Relaxed structures from a DFT study of a free-standing (100) film of 6 cation layers cut from non-polar orthorhombic (Pbcn) HfO2; indexed on a 4.9 × 5.7 × 5.2 Å cell, at +3% biaxial strain, bare

They can include metastable forms, forms that only their symmetry keeps from distorting, and reference structures, such as a clean host or a free molecule. Many lattices were held, and may come from another functional. Learned potentials proposed many of the starting structures, and made any amorphous part.

A bulk crystal (HfO2), relaxed in r2SCAN+rVV10 with the lattice of the film's plane held:
{"group": "Pbcn", "cell": {"a": 4.726, "b": 5.879, "c": 5.361}, "sites": [["Hf", "4c", 0, 0.1655, 0.25], ["O", "8d", 0.2264, 0.1134, 0.9196]]}

A film (12 Hf and 24 O atoms), relaxed in r2SCAN+rVV10:
36
Lattice="5.3606 0 0 0 5.8795 0 0 0 27.9" pbc="T T F"
O 0.41 0.476 6.986
O 3.09 5.356 6.986
Hf 4.2 0.72 8.065
Hf 1.519 5.112 8.065
O 2.284 0.667 9.19
O 4.964 5.164 9.19
O 4.949 2.278 9.287
O 2.268 3.554 9.287
Hf 1.315 1.996 10.413
Hf 3.995 3.836 10.413
O 3.106 2.245 11.487
O 0.426 3.587 11.487
O 0.427 0.658 11.702
O 3.108 5.174 11.702
Hf 4.017 0.932 12.771
Hf 1.337 4.901 12.771
O 2.241 0.647 13.84
O 4.921 5.185 13.84
O 4.921 2.246 14.059
O 2.241 3.587 14.06
Hf 1.337 1.961 15.129
Hf 4.017 3.872 15.129
O 3.108 2.235 16.198
O 0.428 3.598 16.198
O 0.426 0.648 16.413
O 3.106 5.185 16.413
Hf 3.995 0.897 17.487
Hf 1.315 4.937 17.487
O 2.269 0.615 18.613
O 4.949 5.218 18.613
O 4.964 2.225 18.71
O 2.284 3.608 18.71
Hf 1.519 2.173 19.835
Hf 4.2 3.661 19.835
O 3.09 2.418 20.914
O 0.41 3.417 20.914
